Relaxed structures: Fm-3m BaO(100) on P4mm BaTiO3(110)

3 cells of BaO(100) on 2 of BaTiO3(110), with [011] along [001]; the film is strained by +3.5% and −3.9% in the plane and +0.2% along its normal. The learned potential PET-MAD placed the film on the substrate, for up to three pairs of terminations. DFT then relaxed up to 6 Å on each side of the interface, with the rest of the substrate held and the rest of the film rigid, and the same atoms of each slab alone.

The interface (35 Ba, 63 O and 14 Ti atoms), relaxed in r2SCAN+rVV10:
112
Lattice="4.0379 0 0 0 11.2463 0 0 0 51.84" pbc="T T F"
O 1.973 1.396 6.762
O 1.973 7.019 6.762
Ba 4.036 5.618 7.783
Ba 4.036 11.241 7.783
O 3.964 2.929 7.945
O 3.964 8.552 7.945
Ti 2.059 2.592 8.026
Ti 2.059 8.215 8.026
O 1.956 4.353 9.269
O 1.956 9.976 9.269
O 1.985 1.456 9.433
O 1.985 7.079 9.433
Ti 2.103 5.542 10.739
O 3.947 5.612 10.737
Ti 2.103 11.165 10.739
O 3.947 11.236 10.737
Ba 0.016 2.79 10.782
Ba 0.016 8.413 10.782
O 1.974 1.406 12.165
O 1.974 4.217 12.165
O 1.974 7.029 12.165
O 1.974 9.841 12.165
Ba 0.013 0 13.57
Ti 2.087 2.812 13.57
O 3.953 2.812 13.57
Ba 0.013 5.623 13.57
Ti 2.087 8.435 13.57
O 3.953 8.435 13.57
O 1.974 1.406 14.976
O 1.974 4.217 14.976
O 1.974 7.029 14.976
O 1.974 9.841 14.976
Ti 2.087 0 16.382
O 3.953 0 16.382
Ba 0.013 2.812 16.382
Ti 2.087 5.623 16.382
O 3.953 5.623 16.382
Ba 0.013 8.435 16.382
O 1.974 1.406 17.788
O 1.974 4.217 17.788
O 1.974 7.029 17.788
O 1.974 9.841 17.788
Ba 0.013 0 19.194
Ti 2.087 2.812 19.194
O 3.953 2.812 19.194
Ba 0.013 5.623 19.194
Ti 2.087 8.435 19.194
O 3.953 8.435 19.194
O 1.967 1.438 20.59
O 1.973 4.225 20.642
O 1.967 7.086 20.555
O 1.979 9.881 20.64
Ba 0.013 8.429 21.948
O 3.942 0.049 22.033
Ba 0.012 2.86 21.985
O 3.934 5.645 21.997
Ti 2.101 11.219 21.992
Ti 2.111 5.572 22.076
O 1.979 1.512 23.346
O 1.988 7.155 23.27
O 1.941 10.064 23.525
O 1.945 4.412 23.551
Ti 2.079 8.336 24.613
Ti 2.061 2.692 24.699
O 3.946 8.625 24.716
O 3.948 2.968 24.796
Ba 4.026 0.097 24.942
Ba 4.006 5.688 25.416
O 1.95 7.226 25.992
O 1.95 1.544 26.064
O 3.978 5.283 28.025
Ba 1.942 3.338 28.409
Ba 1.959 7.293 28.551
Ba 1.956 11.025 28.585
O 3.972 9.147 28.726
O 3.971 1.569 28.824
O 1.949 3.554 31.186
Ba 3.969 1.625 31.324
Ba 3.97 5.343 31.258
O 1.951 7.165 31.299
Ba 3.974 9.124 31.312
O 1.952 10.977 31.272
O 3.97 1.609 34.059
Ba 1.951 3.483 34.059
O 3.97 5.357 34.059
Ba 1.951 7.232 34.059
O 3.97 9.106 34.059
Ba 1.951 10.98 34.059
Ba 3.97 1.609 36.822
O 1.951 3.483 36.822
Ba 3.97 5.357 36.822
O 1.951 7.232 36.822
Ba 3.97 9.106 36.822
O 1.951 10.98 36.822
O 3.97 1.609 39.585
Ba 1.951 3.483 39.585
O 3.97 5.357 39.585
Ba 1.951 7.232 39.585
O 3.97 9.106 39.585
Ba 1.951 10.98 39.585
Ba 3.972 1.614 42.363
O 1.944 3.49 42.425
Ba 3.972 5.363 42.363
O 1.944 7.239 42.425
Ba 3.972 9.112 42.363
O 1.944 10.988 42.425
O 3.966 1.603 44.95
O 3.966 5.351 44.95
O 3.966 9.1 44.95
Ba 1.95 3.483 45.091
Ba 1.95 7.231 45.091
Ba 1.95 10.98 45.091

The strained slab of Fm-3m BaO(100) alone (21 Ba and 21 O atoms), relaxed in r2SCAN+rVV10:
42
Lattice="4.0379 0 0 0 11.2463 0 0 0 30.24" pbc="T T F"
Ba 1.941 3.493 6.86
Ba 1.952 7.242 6.86
Ba 1.951 10.991 6.861
O 3.968 1.614 6.999
O 3.967 5.363 6.999
O 3.966 9.111 6.999
O 1.947 3.495 9.504
O 1.949 7.244 9.504
O 1.948 10.993 9.504
Ba 3.966 1.618 9.586
Ba 3.966 5.367 9.586
Ba 3.97 9.115 9.587
O 3.968 1.617 12.363
Ba 1.949 3.491 12.363
O 3.968 5.366 12.363
Ba 1.949 7.24 12.363
O 3.968 9.114 12.363
Ba 1.949 10.989 12.363
Ba 3.968 1.617 15.126
O 1.949 3.491 15.126
Ba 3.968 5.366 15.126
O 1.949 7.24 15.126
Ba 3.968 9.114 15.126
O 1.949 10.989 15.126
O 3.968 1.617 17.888
Ba 1.949 3.491 17.888
O 3.968 5.366 17.888
Ba 1.949 7.24 17.888
O 3.968 9.114 17.888
Ba 1.949 10.989 17.888
Ba 3.97 1.623 20.666
O 1.942 3.499 20.729
Ba 3.97 5.372 20.666
O 1.942 7.248 20.729
Ba 3.97 9.12 20.666
O 1.942 10.996 20.729
O 3.964 1.611 23.253
O 3.964 5.36 23.253
O 3.964 9.108 23.253
Ba 1.948 3.491 23.395
Ba 1.948 7.24 23.395
Ba 1.948 10.989 23.395
